Relaxed point defects in Y3ScO6 (Ia-3)

Each is one defect in a periodic cell, named by the atoms that it adds and removes. Nearby atoms may have rearranged, and its site needn't be the most stable one. Unless it was free, the lattice is the bulk crystal's, which may come from another functional.

Mg in place of one Sc atom (MgO48Sc7Y24, charge +3), loosely relaxed in r2SCAN:
80
Lattice="0 0 -10.4212 0 10.4212 0 10.4212 0 0" pbc="T T T"
Sc 5.271 0.018 -10.398
Y 7.823 2.259 -10.405
Y 2.646 2.953 -10.399
Sc 0.035 5.202 -10.401
Y 7.834 7.483 -10.402
Y 2.828 8.058 -10.259
Mg 0.098 0.104 -10.011
O 3.824 1.311 -9.464
O 1.449 6.5 -9.457
O 6.667 3.842 -9.45
O 8.99 9.086 -9.335
O 9.42 1.463 -9.069
O 0.978 3.772 -9.084
O 6.177 6.603 -9.088
O 4.353 9.003 -9.061
O 1.418 9.367 -9.1
O 6.542 0.945 -9.027
O 3.9 4.231 -8.985
O 9.111 6.157 -9.018
Y 5.232 2.588 -8.158
Y 0.028 7.798 -8.184
Y 8.163 0.015 -7.78
Y 2.247 5.189 -7.789
Y 7.473 5.195 -7.812
Y 2.981 10.407 -7.817
Y 0 2.619 -7.428
Y 5.236 7.784 -7.414
O 1.335 0.941 -6.657
O 9.102 4.253 -6.608
O 3.883 6.155 -6.608
O 6.532 9.455 -6.622
O 4.253 1.391 -6.547
O 6.189 3.776 -6.53
O 0.981 6.628 -6.522
O 9.495 9.006 -6.541
O 1.42 3.879 -6.155
O 6.636 6.511 -6.175
O 3.771 9.078 -6.17
O 9.034 1.328 -6.142
Y 7.799 8.158 -5.254
Sc 0.002 0.032 -5.221
Y 2.627 2.245 -5.234
Y 7.832 2.966 -5.193
Sc 0.016 5.199 -5.205
Sc 5.225 5.178 -5.203
Y 2.609 7.454 -5.168
Sc 5.194 10.411 -5.237
O 6.607 1.307 -4.278
O 3.817 3.861 -4.246
O 9.007 6.556 -4.233
O 1.425 9.072 -4.079
O 0.996 1.436 -3.903
O 9.49 3.81 -3.878
O 4.251 6.597 -3.882
O 6.133 8.965 -3.906
O 9.035 9.448 -3.895
O 3.886 0.966 -3.775
O 6.568 4.245 -3.78
O 1.314 6.172 -3.764
Y 5.24 2.609 -2.97
Y 10.323 7.805 -3.042
Y 7.373 10.355 -2.697
Y 2.3 0.077 -2.629
Y 2.993 5.189 -2.607
Y 8.199 5.195 -2.586
Y 0.098 2.671 -2.277
Y 5.203 7.767 -2.246
O 9.201 0.821 -1.616
O 10.049 10.069 -1.484
O 6.263 1.397 -1.351
O 1.369 4.246 -1.404
O 6.586 6.167 -1.399
O 3.722 9.322 -1.407
O 4.278 3.755 -1.319
O 9.535 6.684 -1.312
O 9.043 3.82 -0.997
O 6.591 9.083 -0.983
O 1.457 1.321 -0.947
O 3.857 6.464 -0.946
Sc 5.272 5.176 -0.018

Mg in place of one Sc atom (MgO48Sc7Y24, atomic moments summing to 0.9 μB), relaxed in r2SCAN:
80
Lattice="0 0 -10.4212 0 10.4212 0 10.4212 0 0" pbc="T T T"
Mg 0.004 0.009 -10.419
Y 7.818 7.457 -10.415
O 3.79 1.334 -9.46
O 6.623 3.878 -9.464
O 1.416 6.535 -9.464
O 8.97 9.072 -9.425
O 9.425 1.446 -9.072
O 0.96 3.795 -9.092
O 6.169 6.624 -9.089
O 4.256 9.009 -9.092
O 6.53 0.959 -9.007
O 3.88 4.252 -9.004
O 9.089 6.159 -9.01
O 1.346 9.431 -8.982
Y 5.206 2.605 -8.186
Y 10.416 7.834 -8.198
Y 8.191 0.005 -7.834
Y 2.234 5.209 -7.819
Y 7.449 5.207 -7.82
Y 2.963 10.418 -7.826
Y 10.413 2.601 -7.457
Y 5.211 7.821 -7.451
O 1.327 0.962 -6.629
O 9.087 4.25 -6.623
O 3.878 6.174 -6.629
O 6.542 9.465 -6.626
O 4.246 1.42 -6.541
O 6.171 3.795 -6.543
O 0.957 6.63 -6.547
O 9.462 9.008 -6.533
O 9.006 1.332 -6.16
O 1.415 3.885 -6.172
O 6.624 6.542 -6.174
O 3.792 9.091 -6.175
Sc 5.207 -0.001 -5.213
Sc 10.416 0.003 -5.209
Y 2.599 2.24 -5.217
Y 7.815 2.973 -5.205
Sc 5.207 5.212 -5.211
Sc 10.419 5.214 -5.213
Y 2.602 7.449 -5.215
Y 7.815 8.185 -5.209
O 6.618 1.332 -4.251
O 9.001 6.541 -4.25
O 1.41 9.092 -4.263
O 3.791 3.88 -4.25
O 0.957 1.418 -3.889
O 9.463 3.8 -3.879
O 4.248 6.629 -3.881
O 6.167 9.006 -3.884
O 3.873 0.961 -3.797
O 6.539 4.25 -3.796
O 1.33 6.173 -3.799
O 9.088 9.458 -3.793
Y 5.206 2.607 -2.971
Y 0.006 7.823 -2.965
Y 7.455 0.01 -2.6
Y 2.971 5.217 -2.604
Y 8.18 5.214 -2.604
Y 2.223 10.418 -2.589
Y 10.417 2.59 -2.228
Y 5.211 7.819 -2.238
O 9.069 0.995 -1.443
O 1.328 4.263 -1.416
O 6.536 6.172 -1.42
O 0.992 8.977 -1.351
O 3.888 9.467 -1.418
O 6.155 1.413 -1.33
O 4.246 3.799 -1.333
O 9.456 6.629 -1.332
O 1.442 1.351 -0.996
O 9.003 3.892 -0.959
O 3.795 6.545 -0.96
O 6.626 9.093 -0.964
Sc 5.208 0.003 0.001
Y 7.83 2.228 -0.003
Y 2.596 2.967 -0.008
Sc -0.001 5.211 -0.001
Sc 5.21 5.21 0
Y 2.587 8.196 -0.004

Mg in place of one Sc atom (MgO48Sc7Y24, charge +2, atomic moments summing to 0.9 μB), loosely relaxed in r2SCAN:
80
Lattice="0 0 -10.4212 0 10.4212 0 10.4212 0 0" pbc="T T T"
Sc 5.262 0.017 -10.394
Y 7.816 2.258 -10.382
Y 2.642 2.963 -10.391
Sc 0.036 5.198 -10.387
Y 7.835 7.487 -10.394
Y 2.835 8.057 -10.246
Mg 0.072 0.088 -9.946
O 3.818 1.304 -9.474
O 6.66 3.845 -9.45
O 1.446 6.507 -9.455
O 9 9.089 -9.352
O 9.41 1.47 -9.053
O 0.983 3.78 -9.083
O 6.181 6.607 -9.083
O 4.351 9 -9.056
O 1.421 9.358 -9.085
O 6.539 0.946 -9.017
O 3.897 4.22 -8.999
O 9.113 6.149 -9.021
Y 5.225 2.595 -8.167
Y 0.013 7.795 -8.179
Y 2.256 5.189 -7.79
Y 7.472 5.198 -7.816
Y 2.984 10.406 -7.813
Y 8.172 10.42 -7.782
Y 10.417 2.619 -7.433
Y 5.235 7.777 -7.41
O 1.334 0.939 -6.654
O 4.25 1.396 -6.555
O 9.102 4.251 -6.612
O 3.887 6.16 -6.61
O 6.537 9.449 -6.622
O 6.188 3.778 -6.541
O 0.983 6.621 -6.527
O 9.498 9.006 -6.52
O 1.428 3.872 -6.164
O 6.647 6.515 -6.171
O 3.774 9.076 -6.173
O 9.031 1.326 -6.134
Sc 10.404 0.016 -5.223
Y 2.629 2.249 -5.241
Y 7.827 2.972 -5.209
Sc 0.027 5.194 -5.225
Sc 5.226 5.192 -5.213
Y 2.614 7.438 -5.183
Y 7.808 8.166 -5.248
Sc 5.2 10.407 -5.249
O 6.606 1.316 -4.289
O 3.82 3.857 -4.252
O 9.004 6.542 -4.248
O 1.44 9.063 -4.064
O 1.008 1.443 -3.898
O 9.483 3.803 -3.879
O 4.254 6.591 -3.875
O 6.125 8.966 -3.908
O 3.892 0.969 -3.783
O 6.574 4.245 -3.784
O 1.324 6.158 -3.775
O 9.036 9.445 -3.846
Y 10.329 7.768 -3.064
Y 5.245 2.618 -2.977
Y 7.345 10.351 -2.71
Y 2.316 0.076 -2.649
Y 2.995 5.177 -2.613
Y 8.192 5.197 -2.591
Y 0.094 2.69 -2.292
Y 5.208 7.759 -2.243
O 9.176 0.846 -1.612
O 10.12 10.238 -1.479
O 6.269 1.407 -1.357
O 1.374 4.221 -1.41
O 6.587 6.167 -1.404
O 3.732 9.336 -1.398
O 4.271 3.748 -1.328
O 9.541 6.689 -1.319
O 9.031 3.818 -1.004
O 3.848 6.469 -0.95
O 6.587 9.08 -0.988
O 1.411 1.254 -0.919
Sc 5.261 5.174 -0.004

As in place of one O atom (AsO47Sc8Y24, charge -1), loosely relaxed in r2SCAN:
80
Lattice="0 0 -10.4212 0 10.4212 0 10.4212 0 0" pbc="T T T"
Sc 0.002 0.002 -10.404
Y 7.764 2.23 -10.391
Y 2.62 2.989 -10.383
Sc 5.208 5.216 -10.413
Sc 10.41 5.291 -10.352
Y 7.794 7.457 -10.396
O 3.819 1.331 -9.482
O 1.409 6.576 -9.477
O 9.024 9.077 -9.494
O 6.614 3.877 -9.427
O 9.449 1.426 -9.105
O 0.931 3.814 -9.086
O 6.183 6.585 -9.067
O 4.28 8.95 -9.148
O 6.518 0.943 -9.039
O 3.889 4.243 -8.987
O 9.083 6.2 -8.954
O 1.355 9.424 -9.034
Y 5.246 2.6 -8.188
Y 0.016 7.815 -8.189
Y 3.034 10.369 -7.87
Y 8.132 10.381 -7.875
Y 7.482 5.169 -7.773
Y 2.248 5.256 -7.841
Y 5.213 7.774 -7.457
Y 0.029 2.561 -7.416
O 1.391 0.9 -6.823
O 6.529 9.405 -6.65
O 4.38 1.315 -6.615
O 3.906 6.147 -6.622
O 9.384 8.922 -6.614
O 6.225 3.739 -6.506
O 9.138 4.224 -6.548
O 0.984 6.653 -6.532
O 8.903 1.26 -6.331
O 1.535 3.923 -6.297
O 6.637 6.501 -6.175
O 3.807 9.049 -6.186
Y 2.801 2.319 -5.408
Sc 10.415 10.268 -5.385
Sc 5.262 5.176 -5.196
Y 2.631 7.419 -5.206
Y 7.807 8.144 -5.224
Sc 5.24 10.381 -5.218
Y 7.943 2.913 -5.117
Sc 0.037 5.142 -5.126
O 3.866 3.881 -4.281
O 9.032 6.56 -4.259
O 1.435 9.066 -4.275
O 6.659 1.304 -4.233
As 0.64 1.819 -4.094
O 3.917 0.948 -3.862
O 4.267 6.597 -3.867
O 6.187 8.98 -3.879
O 6.546 4.234 -3.77
O 1.356 6.157 -3.779
O 9.084 9.392 -3.845
O 9.357 3.971 -3.709
Y 5.227 2.578 -2.984
Y 0.014 7.821 -2.988
Y 2.219 0.057 -2.654
Y 2.973 5.159 -2.615
Y 8.131 5.296 -2.579
Y 7.515 10.413 -2.622
Y 5.189 7.825 -2.244
Y 10.334 2.76 -1.858
O 3.872 9.484 -1.454
O 6.485 6.208 -1.38
O 0.969 9.043 -1.37
O 9.046 0.96 -1.325
O 6.171 1.399 -1.348
O 4.254 3.771 -1.328
O 1.339 4.373 -1.292
O 9.437 6.7 -1.309
O 3.776 6.527 -0.969
O 6.629 9.09 -0.973
O 1.403 1.357 -0.878
O 8.873 4.019 -0.81
Y 2.593 8.195 -0.055
Sc 5.204 10.417 -0.05

As in place of one O atom (AsO47Sc8Y24, charge +1), loosely relaxed in r2SCAN:
80
Lattice="0 0 -10.4212 0 10.4212 0 10.4212 0 0" pbc="T T T"
Y 7.775 2.197 -10.383
Y 2.666 2.984 -10.389
Sc 0.017 5.262 -10.354
Sc 10.419 10.36 -10.386
O 1.408 6.583 -9.482
O 9.041 9.042 -9.504
O 3.797 1.322 -9.446
O 6.642 3.86 -9.44
O 9.488 1.387 -9.113
O 0.961 3.788 -9.108
O 6.198 6.592 -9.094
O 4.246 8.985 -9.11
O 6.509 0.921 -9.042
O 3.93 4.247 -9.015
O 9.098 6.178 -8.971
O 1.341 9.446 -8.985
Y 5.246 2.591 -8.203
Y 0.006 7.798 -8.19
Y 2.318 5.276 -7.899
Y 8.104 10.332 -7.904
Y 7.486 5.174 -7.802
Y 2.99 10.393 -7.809
Y 5.216 7.787 -7.476
Y 0.038 2.562 -7.415
O 4.354 1.36 -6.59
O 9.148 4.218 -6.554
O 3.904 6.19 -6.61
O 9.384 8.91 -6.573
O 6.527 9.396 -6.614
O 1.372 0.908 -6.513
O 6.195 3.754 -6.529
O 0.985 6.643 -6.529
O 8.832 1.228 -6.392
O 1.625 3.948 -6.388
O 6.636 6.496 -6.192
O 3.81 9.075 -6.176
Y 2.85 2.403 -5.39
Sc 0.127 5.227 -5.28
Sc 10.267 10.258 -5.341
Y 7.817 2.872 -5.233
Sc 5.262 5.221 -5.196
Y 2.644 7.469 -5.194
Y 7.779 8.092 -5.197
Sc 5.236 10.37 -5.219
As 0.297 2.268 -4.329
O 9.054 6.438 -4.268
O 1.377 9.175 -4.268
O 6.615 1.288 -4.239
O 3.888 3.923 -4.25
O 4.267 6.628 -3.87
O 6.171 8.981 -3.874
O 3.805 1.026 -3.841
O 6.612 4.208 -3.802
O 1.365 6.169 -3.812
O 9.059 9.372 -3.829
O 9.497 3.602 -3.666
Y 5.235 2.591 -2.965
Y 0.013 7.792 -2.98
Y 2.256 0.015 -2.601
Y 2.98 5.194 -2.598
Y 8.196 5.184 -2.573
Y 7.475 10.402 -2.603
Y 5.215 7.802 -2.232
Y 10.396 2.654 -1.755
O 3.859 9.472 -1.469
O 6.56 6.153 -1.439
O 0.98 8.998 -1.357
O 9.07 0.906 -1.338
O 6.166 1.389 -1.337
O 4.274 3.786 -1.336
O 1.357 4.331 -1.319
O 9.459 6.635 -1.338
O 3.812 6.534 -0.952
O 6.618 9.075 -0.953
O 1.477 1.302 -0.935
O 8.935 3.945 -0.814
Sc 5.244 5.201 -0.009
Y 7.82 7.425 -0.009
Y 2.608 8.188 -0.029
Sc 5.193 10.408 -0.023

As in place of one O atom (AsO47Sc8Y24, charge +3), loosely relaxed in r2SCAN:
80
Lattice="0 0 -10.4212 0 10.4212 0 10.4212 0 0" pbc="T T T"
Y 2.677 2.978 -10.371
Sc 5.225 5.212 -10.418
Sc 0.006 5.282 -10.363
Y 7.81 7.431 -10.418
O 6.656 3.865 -9.469
O 9.072 9.041 -9.536
O 3.802 1.317 -9.448
O 1.472 6.534 -9.414
O 9.469 1.37 -9.16
O 6.528 0.927 -9.073
O 6.181 6.605 -9.09
O 4.243 8.995 -9.09
O 1.016 3.76 -8.965
O 3.91 4.258 -8.973
O 9.11 6.175 -8.971
O 1.34 9.472 -8.984
Y 5.271 2.591 -8.24
Y 0.024 7.802 -8.212
Y 8.078 10.299 -7.948
Y 2.27 5.232 -7.85
Y 7.458 5.189 -7.816
Y 2.994 10.395 -7.821
Y 10.327 2.521 -7.501
Y 5.181 7.764 -7.465
O 4.425 1.322 -6.621
O 9.095 4.223 -6.575
O 3.854 6.144 -6.576
O 9.42 8.896 -6.584
O 6.52 9.374 -6.643
O 1.372 1.041 -6.468
O 6.149 3.766 -6.534
O 0.974 6.576 -6.532
O 8.783 1.189 -6.419
O 6.621 6.504 -6.178
O 3.793 9.073 -6.17
O 1.225 3.698 -5.719
Sc 10.264 10.253 -5.398
Y 3.036 2.281 -5.345
Y 7.75 2.877 -5.281
Sc 5.251 5.238 -5.189
Sc 10.357 5.424 -5.215
Y 2.622 7.481 -5.175
Y 7.754 8.132 -5.209
Sc 5.28 10.331 -5.233
As 0.333 2.502 -4.612
O 1.364 9.231 -4.266
O 6.615 1.292 -4.239
O 3.887 3.915 -4.244
O 8.973 6.529 -4.199
O 4.24 6.633 -3.865
O 6.178 8.976 -3.876
O 9.078 9.476 -3.875
O 3.855 1.005 -3.826
O 9.644 3.744 -3.773
O 6.645 4.195 -3.791
O 1.3 6.244 -3.777
Y 5.266 2.621 -2.922
Y 10.414 7.873 -2.935
Y 2.962 5.214 -2.593
Y 2.328 10.401 -2.573
Y 7.459 10.406 -2.605
Y 8.176 5.21 -2.541
Y 5.226 7.79 -2.23
Y 0.024 2.69 -1.862
O 9.122 0.959 -1.441
O 6.561 6.149 -1.423
O 3.882 9.444 -1.444
O 6.174 1.387 -1.339
O 4.259 3.802 -1.321
O 1.358 4.323 -1.275
O 9.486 6.631 -1.305
O 1.014 9.009 -1.336
O 1.497 1.335 -1.013
O 3.809 6.531 -0.956
O 6.631 9.075 -0.954
O 9.001 3.925 -0.855
Y 7.786 2.206 -0.011
Y 2.635 8.17 0.001
Sc 0.014 10.367 0
Sc 5.212 10.399 -0.014

As in place of one O atom (AsO47Sc8Y24, atomic moments summing to 0.7 μB), relaxed in r2SCAN:
80
Lattice="0 0 -10.4212 0 10.4212 0 10.4212 0 0" pbc="T T T"
Y 7.747 2.22 -10.389
Y 2.646 3.001 -10.38
Y 7.802 7.453 -10.417
Sc 10.409 10.396 -10.393
Sc 0 5.299 -10.349
O 3.814 1.334 -9.476
O 1.413 6.577 -9.467
O 9.021 9.073 -9.489
O 6.615 3.878 -9.433
O 9.453 1.421 -9.111
O 0.939 3.811 -9.091
O 6.189 6.594 -9.085
O 4.266 8.964 -9.147
O 6.509 0.937 -9.041
O 3.899 4.254 -8.989
O 9.089 6.202 -8.962
O 1.345 9.431 -9.028
Y 5.244 2.603 -8.193
Y 0.013 7.815 -8.189
Y 3.014 10.381 -7.861
Y 8.118 10.379 -7.88
Y 7.482 5.176 -7.79
Y 2.26 5.258 -7.843
Y 5.208 7.782 -7.471
Y 0.025 2.564 -7.432
O 1.382 0.904 -6.755
O 4.368 1.334 -6.613
O 9.136 4.226 -6.555
O 3.896 6.168 -6.615
O 9.372 8.921 -6.608
O 6.524 9.407 -6.642
O 6.213 3.751 -6.516
O 0.977 6.653 -6.525
O 8.895 1.261 -6.335
O 1.53 3.927 -6.293
O 6.631 6.504 -6.188
O 3.806 9.064 -6.191
Y 2.819 2.352 -5.418
Sc 10.357 10.254 -5.4
Y 7.889 2.909 -5.166
Sc 0.054 5.19 -5.181
Sc 5.258 5.201 -5.2
Y 2.632 7.453 -5.205
Y 7.785 8.13 -5.216
Sc 5.228 10.381 -5.225
O 3.868 3.9 -4.28
O 9.03 6.515 -4.264
O 1.409 9.149 -4.282
O 6.633 1.305 -4.242
As 0.532 1.938 -4.114
O 3.853 0.983 -3.866
O 4.264 6.614 -3.872
O 6.175 8.988 -3.882
O 9.073 9.393 -3.856
O 6.578 4.226 -3.783
O 1.356 6.188 -3.787
O 9.466 3.84 -3.725
Y 5.221 2.588 -2.987
Y 0.004 7.826 -2.988
Y 2.225 0.064 -2.612
Y 2.971 5.179 -2.614
Y 8.17 5.245 -2.582
Y 7.498 10.415 -2.623
Y 5.201 7.821 -2.246
Y 10.356 2.729 -1.761
O 3.853 9.488 -1.469
O 6.161 1.4 -1.353
O 6.522 6.188 -1.414
O 0.969 9.036 -1.37
O 9.044 0.942 -1.322
O 4.26 3.784 -1.335
O 1.348 4.372 -1.293
O 9.448 6.683 -1.325
O 3.791 6.535 -0.97
O 6.62 9.091 -0.973
O 1.429 1.342 -0.881
O 8.884 4.002 -0.805
Sc 5.222 5.221 -0.002
Y 2.595 8.19 -0.048
Sc 5.197 10.418 -0.045

As in place of one O atom (AsO47Sc8Y24, charge +2, atomic moments summing to 0.7 μB), loosely relaxed in r2SCAN:
80
Lattice="0 0 -10.4212 0 10.4212 0 10.4212 0 0" pbc="T T T"
Y 7.778 2.199 -10.406
Y 2.679 2.987 -10.381
Sc 5.237 5.208 -10.417
Sc 0.004 10.36 -10.405
Sc 0.025 5.278 -10.347
O 6.646 3.861 -9.453
O 9.052 9.045 -9.521
O 3.801 1.319 -9.45
O 1.441 6.553 -9.437
O 6.518 0.922 -9.057
O 9.485 1.381 -9.146
O 0.971 3.78 -9.072
O 6.195 6.597 -9.091
O 4.244 8.992 -9.101
O 3.913 4.247 -8.983
O 9.106 6.177 -8.971
O 1.342 9.459 -8.988
Y 5.257 2.588 -8.22
Y 0.018 7.804 -8.206
Y 8.098 10.327 -7.921
Y 2.275 5.223 -7.832
Y 7.476 5.177 -7.809
Y 2.989 10.396 -7.815
Y 10.409 2.553 -7.463
Y 5.195 7.774 -7.474
O 4.374 1.352 -6.602
O 9.121 4.208 -6.56
O 3.878 6.168 -6.59
O 9.381 8.894 -6.59
O 6.523 9.387 -6.627
O 1.365 0.96 -6.488
O 6.168 3.759 -6.533
O 0.976 6.647 -6.528
O 8.827 1.228 -6.408
O 1.474 3.902 -6.206
O 6.625 6.496 -6.189
O 3.803 9.077 -6.177
Y 2.916 2.364 -5.378
Sc 10.266 10.223 -5.38
Y 7.774 2.872 -5.267
Sc 0.062 5.312 -5.276
Sc 5.257 5.229 -5.191
Y 2.642 7.479 -5.183
Y 7.763 8.101 -5.2
Sc 5.249 10.354 -5.226
As 0.298 2.249 -4.374
O 1.371 9.199 -4.267
O 6.61 1.288 -4.241
O 3.892 3.92 -4.243
O 9.025 6.456 -4.248
O 4.264 6.632 -3.867
O 6.171 8.978 -3.876
O 9.069 9.403 -3.855
O 3.814 1.024 -3.842
O 6.634 4.194 -3.797
O 1.346 6.195 -3.803
O 9.595 3.607 -3.749
Y 0.007 7.815 -2.963
Y 5.242 2.599 -2.946
Y 2.98 5.205 -2.598
Y 8.191 5.196 -2.564
Y 2.296 10.411 -2.583
Y 7.472 10.398 -2.61
Y 5.227 7.795 -2.23
Y 0.007 2.683 -1.761
O 3.872 9.454 -1.457
O 9.097 0.932 -1.392
O 6.568 6.146 -1.437
O 6.173 1.383 -1.342
O 4.275 3.795 -1.323
O 1.366 4.339 -1.303
O 9.471 6.633 -1.327
O 0.999 8.993 -1.348
O 1.492 1.314 -0.968
O 3.819 6.531 -0.953
O 6.627 9.075 -0.955
O 8.96 3.938 -0.836
Y 7.819 7.426 -0.009
Y 2.621 8.168 -0.01
Sc 5.203 10.401 -0.018

V in place of one Y atom (O48Sc8VY23, charge +2), loosely relaxed in r2SCAN:
80
Lattice="0 0 -10.4212 0 10.4212 0 10.4212 0 0" pbc="T T T"
Y 2.555 2.971 -10.4
Sc 5.204 5.193 -10.414
Y 7.837 7.441 -10.404
Y 2.67 8.202 -10.398
O 9.102 9.108 -9.458
O 6.6 3.875 -9.449
O 1.432 6.594 -9.438
O 3.438 1.2 -9.058
O 9.448 1.424 -9.106
O 0.939 3.833 -9.11
O 6.146 6.649 -9.091
O 4.267 9.106 -9.103
O 6.507 0.962 -9.017
O 3.866 4.187 -8.994
O 9.089 6.189 -8.984
O 1.594 9.536 -8.756
Y 0.011 7.788 -8.153
Y 5.174 2.562 -8.138
V 2.841 0.002 -7.817
Y 2.248 5.208 -7.82
Y 7.423 5.212 -7.819
Y 8.19 10.418 -7.821
Y 0.012 2.633 -7.489
Y 5.177 7.859 -7.504
O 1.592 0.886 -6.883
O 9.088 4.23 -6.657
O 3.865 6.232 -6.646
O 3.436 9.217 -6.584
O 6.504 9.462 -6.622
O 4.26 1.307 -6.542
O 6.148 3.767 -6.55
O 0.94 6.588 -6.532
O 9.45 8.998 -6.533
O 9.101 1.313 -6.185
O 1.429 3.829 -6.2
O 6.596 6.544 -6.187
Sc 5.291 0.089 -5.195
Y 2.669 2.221 -5.244
Y 7.838 2.98 -5.232
Sc 5.202 5.224 -5.229
Sc 10.417 5.197 -5.215
Y 2.553 7.448 -5.238
Y 7.794 8.147 -5.223
Sc 10.369 10.346 -5.14
O 6.642 1.328 -4.277
O 3.793 3.87 -4.258
O 9.018 6.546 -4.238
O 1.427 9.081 -4.232
O 0.987 1.395 -3.96
O 9.458 3.794 -3.897
O 4.228 6.65 -3.907
O 6.175 9.017 -3.883
O 3.913 0.956 -3.801
O 6.544 4.251 -3.817
O 1.338 6.172 -3.813
O 9.105 9.457 -3.791
Y 5.216 2.631 -2.961
Y 0.021 7.792 -2.936
Y 7.448 0.002 -2.609
Y 2.972 5.211 -2.608
Y 8.177 5.208 -2.608
Y 2.265 10.418 -2.61
Y 0.016 2.628 -2.284
Y 5.211 7.791 -2.257
O 9.108 0.961 -1.426
O 1.338 4.246 -1.408
O 6.544 6.171 -1.403
O 3.915 9.467 -1.416
O 6.173 1.404 -1.336
O 4.226 3.769 -1.313
O 9.457 6.628 -1.322
O 0.985 9.026 -1.258
O 1.428 1.34 -0.99
O 9.02 3.875 -0.977
O 3.795 6.549 -0.959
O 6.643 9.093 -0.943
Sc 10.374 0.076 -0.076
Y 7.794 2.272 -0.001
Sc -0.001 5.227 -0.006
Sc 5.292 10.332 -0.021

V in place of one Y atom (O48Sc8VY23, charge -2, atomic moments summing to 2 μB), loosely relaxed in r2SCAN:
80
Lattice="0 0 -10.4212 0 10.4212 0 10.4212 0 0" pbc="T T T"
Sc 0.035 0.023 -10.411
Sc 5.216 0.003 -10.389
Y 7.814 2.254 -10.417
Sc 10.413 5.244 -10.414
Y 7.8 7.462 -10.408
Y 2.639 8.249 -10.368
Y 2.537 2.95 -10.333
O 3.863 1.333 -9.626
O 6.602 3.885 -9.467
O 9.022 9.102 -9.46
O 1.435 6.586 -9.445
O 9.464 1.425 -9.103
O 0.823 3.901 -9.098
O 3.866 4.326 -9.064
O 6.149 6.65 -9.089
O 6.561 0.977 -8.996
O 9.079 6.221 -8.986
O 4.23 9.105 -9.045
O 1.349 9.556 -9.011
Y 5.121 2.579 -8.194
Y 0.043 7.858 -8.18
V 2.829 0.331 -8.018
Y 8.198 0.009 -7.816
Y 2.217 5.163 -7.789
Y 7.426 5.211 -7.825
Y 0.107 2.529 -7.477
Y 5.149 7.878 -7.434
O 1.373 0.782 -6.622
O 4.284 1.257 -6.619
O 6.146 3.769 -6.559
O 9.078 4.245 -6.645
O 3.854 6.147 -6.629
O 6.578 9.442 -6.647
O 0.938 6.608 -6.537
O 9.458 8.992 -6.541
O 9.049 1.323 -6.177
O 6.606 6.532 -6.175
O 1.358 3.861 -6.094
O 3.929 8.954 -5.918
Y 2.663 2.17 -5.333
Y 7.82 2.958 -5.244
Sc 5.192 5.194 -5.224
Sc 10.392 5.184 -5.229
Y 2.599 7.415 -5.194
Y 7.818 8.167 -5.214
Sc 0.038 10.397 -5.222
Sc 5.193 10.365 -5.249
O 3.79 3.843 -4.279
O 6.659 1.333 -4.24
O 8.994 6.537 -4.24
O 1.419 9.064 -4.216
O 0.98 1.416 -3.912
O 9.429 3.784 -3.883
O 4.252 6.573 -3.861
O 6.227 8.972 -3.861
O 3.892 0.959 -3.82
O 6.537 4.243 -3.81
O 1.314 6.151 -3.767
O 9.106 9.446 -3.793
Y 5.206 2.587 -2.982
Y 0 7.812 -2.958
Y 2.253 0.01 -2.622
Y 2.97 5.174 -2.595
Y 8.164 5.218 -2.612
Y 7.461 10.415 -2.61
Y 0.011 2.615 -2.261
Y 5.212 7.814 -2.25
O 9.099 0.987 -1.433
O 1.316 4.257 -1.398
O 6.537 6.18 -1.423
O 3.891 9.457 -1.429
O 6.208 1.428 -1.344
O 4.247 3.786 -1.338
O 9.43 6.652 -1.328
O 0.977 9.013 -1.323
O 1.412 1.341 -0.996
O 8.991 3.896 -0.981
O 3.777 6.561 -0.97
O 6.639 9.085 -0.965
Sc 5.181 5.21 -0.01

V in place of one Y atom (O48Sc8VY23, charge -4, atomic moments summing to 3.2 μB), relaxed in r2SCAN:
80
Lattice="0 0 -10.4212 0 10.4212 0 10.4212 0 0" pbc="T T T"
Sc 0.082 0.039 -10.404
Sc 5.257 0.014 -10.405
Y 7.823 2.26 -10.416
Sc 10.39 5.273 -10.404
Y 7.793 7.478 -10.387
Y 2.516 2.959 -10.3
Y 2.725 8.244 -10.263
O 3.931 1.373 -9.734
O 1.323 6.599 -9.582
O 6.603 3.881 -9.467
O 9.041 9.113 -9.456
O 4.486 9.058 -9.16
O 9.455 1.438 -9.097
O 0.788 3.942 -9.089
O 3.867 4.378 -9.094
O 6.167 6.613 -9.081
O 6.583 1.002 -8.992
O 9.058 6.238 -8.964
O 1.381 9.623 -9.031
Y 5.09 2.583 -8.203
Y 0.092 7.891 -8.185
V 2.714 0.621 -8.068
Y 8.19 0.009 -7.815
Y 2.233 5.227 -7.832
Y 7.419 5.201 -7.816
Y 0.147 2.528 -7.486
Y 5.062 7.815 -7.458
O 6.574 9.428 -6.664
O 4.274 1.218 -6.641
O 9.061 4.238 -6.638
O 1.313 0.753 -6.536
O 6.144 3.742 -6.549
O 3.853 5.986 -6.51
O 0.868 6.578 -6.537
O 9.45 8.985 -6.544
O 9.03 1.319 -6.173
O 6.594 6.508 -6.165
O 1.337 3.871 -6.047
O 3.988 8.878 -5.829
Y 2.655 2.169 -5.355
Sc 5.196 10.344 -5.276
Y 7.814 2.946 -5.244
Sc 5.182 5.177 -5.191
Sc 10.387 5.168 -5.241
Y 2.576 7.392 -5.218
Y 7.805 8.151 -5.234
Sc 0.029 10.404 -5.203
O 6.653 1.319 -4.254
O 3.779 3.821 -4.242
O 8.977 6.533 -4.227
O 1.418 9.044 -4.206
O 0.968 1.411 -3.884
O 9.409 3.774 -3.878
O 6.247 8.966 -3.864
O 3.889 0.946 -3.83
O 6.538 4.207 -3.781
O 1.305 6.146 -3.76
O 4.25 6.563 -3.832
O 9.101 9.415 -3.782
Y 5.195 2.567 -2.974
Y 0.002 7.808 -2.936
Y 2.965 5.176 -2.578
Y 8.148 5.217 -2.609
Y 2.257 10.413 -2.613
Y 7.486 10.419 -2.626
Y 0.01 2.623 -2.261
Y 5.207 7.826 -2.255
O 9.113 0.998 -1.44
O 6.258 1.445 -1.371
O 1.301 4.259 -1.396
O 6.535 6.198 -1.425
O 3.903 9.458 -1.442
O 4.253 3.79 -1.347
O 9.387 6.663 -1.33
O 0.981 9.018 -1.315
O 1.426 1.359 -1.019
O 8.97 3.898 -0.995
O 3.785 6.563 -0.97
O 6.686 9.092 -1.01
Sc 5.18 5.218 -0.011
